Relaxed crystal structures

NaF (Fm-3m), relaxed in PBE:
{"group": "Fm-3m", "cell": {"a": 4.701}, "sites": [["Na", "4a", 0, 0, 0], ["F", "4b", 0.5, 0.5, 0.5]]}

NaH (Fm-3m), relaxed in PBE:
{"group": "Fm-3m", "cell": {"a": 4.83}, "sites": [["Na", "4a", 0, 0, 0], ["H", "4b", 0.5, 0.5, 0.5]]}

Na2CO3 (C2/m), relaxed in PBE:
{"group": "C2/m", "cell": {"a": 8.959, "b": 5.333, "c": 6.162, "beta": 101.97}, "sites": [["Na", "2a", 0, 0, 0], ["Na", "2c", 0, 0, 0.5], ["Na", "4i", 0.1704, 0.5, 0.7482], ["C", "4i", 0.1631, 0.5, 0.2485], ["O", "8j", 0.1001, 0.2896, 0.2862], ["O", "4i", 0.2884, 0.5, 0.1742]]}

NaOH (Cmcm), relaxed in PBE:
{"group": "Cmcm", "cell": {"a": 3.437, "b": 11.604, "c": 3.423}, "sites": [["Na", "4c", 0, 0.1633, 0.25], ["O", "4c", 0, 0.3645, 0.25], ["H", "4c", 0, 0.4481, 0.25]]}

Na2CN2 (C2/m), relaxed in PBE:
{"group": "C2/m", "cell": {"a": 5.053, "b": 5.025, "c": 5.669, "beta": 111.11}, "sites": [["C", "2a", 0, 0, 0], ["N", "4i", 0.147, 0, 0.2293], ["Na", "4i", 0.6719, 0, 0.3122]]}

NaH (P63/mmc), relaxed in PBE:
{"group": "P6_3/mmc", "cell": {"a": 3.973, "c": 4.872}, "sites": [["Na", "2c", "1/3", "2/3", 0.25], ["H", "2d", "1/3", "2/3", 0.75]]}

NaH (F-43m), relaxed in PBE:
{"group": "F-43m", "cell": {"a": 5.221}, "sites": [["Na", "4a", 0, 0, 0], ["H", "4c", 0.25, 0.25, 0.25]]}

Na3AlH6 (P21/c), relaxed in PBE:
{"group": "P2_1/n", "cell": {"a": 5.359, "b": 5.552, "c": 7.726, "beta": 89.93}, "sites": [["Al", "2a", 0, 0, 0], ["Na", "2d", 0, 0, 0.5], ["Na", "4e", 0.9901, 0.4548, 0.2536], ["H", "4e", 0.0991, 0.0487, 0.216], ["H", "4e", 0.2283, 0.3313, 0.5428], ["H", "4e", 0.1603, 0.2668, 0.9365]]}

Na2H(OH) (Pnma), relaxed in PBE:
{"group": "Pnma", "cell": {"a": 8.326, "b": 4.578, "c": 7.248}, "sites": [["Na", "4c", 0.0881, 0.25, 0.0911], ["Na", "4c", 0.1331, 0.25, 0.5994], ["O", "4c", 0.4186, 0.25, 0.6619], ["H", "4c", 0.3606, 0.25, 0.0336], ["H", "4c", 0.3817, 0.25, 0.7913]]}

Na2HF (Pnma), relaxed in PBE:
{"group": "Pnma", "cell": {"a": 6.89, "b": 4.718, "c": 7.934}, "sites": [["Na", "4c", 0.0806, 0.25, 0.1236], ["Na", "4c", 0.0867, 0.25, 0.6269], ["F", "4c", 0.418, 0.25, 0.6257], ["H", "4c", 0.4136, 0.25, 0.1254]]}

Na2H(OH) (P42/m), relaxed in PBE:
{"group": "P4_2/m", "cell": {"a": 6.811, "c": 6.181}, "sites": [["Na", "2e", 0, 0, 0.25], ["Na", "2f", 0.5, 0.5, 0.25], ["Na", "4i", 0, 0.5, 0.2426], ["O", "4j", 0.0809, 0.2523, 0], ["H", "4j", 0.2251, 0.2501, 0], ["H", "4j", 0.4912, 0.2532, 0]]}

Na2H(OH) (P2/m), relaxed in PBE:
{"group": "P2/m", "cell": {"a": 6.82, "b": 6.192, "c": 6.806, "beta": 97.82}, "sites": [["Na", "2i", 0, 0.2524, 0], ["Na", "2l", 0.5, 0.2495, 0.5], ["Na", "2k", 0, 0.2407, 0.5], ["Na", "2j", 0.5, 0.2556, 0], ["O", "2m", 0.0856, 0, 0.2638], ["H", "2m", 0.2286, 0, 0.2579], ["H", "2m", 0.4937, 0, 0.2504], ["O", "2n", 0.7582, 0.5, 0.0749], ["H", "2n", 0.758, 0.5, 0.2193], ["H", "2n", 0.7427, 0.5, 0.48]]}

Na3H(OH)2 (Cccm), relaxed in PBE:
{"group": "Cccm", "cell": {"a": 14.279, "b": 4.942, "c": 6.241}, "sites": [["Na", "4a", 0, 0, 0.25], ["Na", "8g", 0.3337, 0, 0.25], ["H", "4e", 0.25, 0.25, 0], ["O", "8l", 0.1025, 0.795, 0], ["H", "8l", 0.1498, 0.9387, 0]]}

Na2H(OH) (Pnma), relaxed in PBE:
{"group": "Pnma", "cell": {"a": 7.751, "b": 4.816, "c": 7.111}, "sites": [["Na", "4c", 0.0594, 0.25, 0.1528], ["Na", "4c", 0.1374, 0.25, 0.6175], ["O", "4c", 0.3643, 0.25, 0.0964], ["H", "4c", 0.3468, 0.25, 0.9606], ["H", "4c", 0.4332, 0.25, 0.6489]]}

Na3H(OH)2 (Ama2), relaxed in PBE:
{"group": "Ama2", "cell": {"a": 6.235, "b": 15.424, "c": 4.471}, "sites": [["Na", "4a", 0, 0, 0], ["Na", "8c", 0.005, 0.3306, -0.027], ["H", "4b", 0.25, 0.0842, 0.7442], ["O", "4b", 0.25, 0.9351, 0.3169], ["O", "4b", 0.25, 0.2258, 0.1375], ["H", "4b", 0.25, 0.9836, 0.4584], ["H", "4b", 0.25, 0.1762, -0.0005]]}

Na2H(OH) (Pmn21), relaxed in PBE:
{"group": "Pmn2_1", "cell": {"a": 6.19, "b": 4.863, "c": 4.839}, "sites": [["Na", "4b", 0.2503, 0.7589, 0], ["O", "2a", 0, 0.0644, 0.8142], ["H", "2a", 0, 0.209, 0.9567], ["H", "2a", 0, 0.4684, 0.22]]}

Na2H(OH) (Pma2), relaxed in PBE:
{"group": "Pma2", "cell": {"a": 6.245, "b": 5.189, "c": 4.449}, "sites": [["Na", "2a", 0, 0, 0], ["Na", "2b", 0, 0.5, 0.49], ["O", "2c", 0.25, 0.7941, 0.311], ["H", "2c", 0.25, 0.9363, 0.4566], ["H", "2c", 0.25, 0.2343, 0.7323]]}
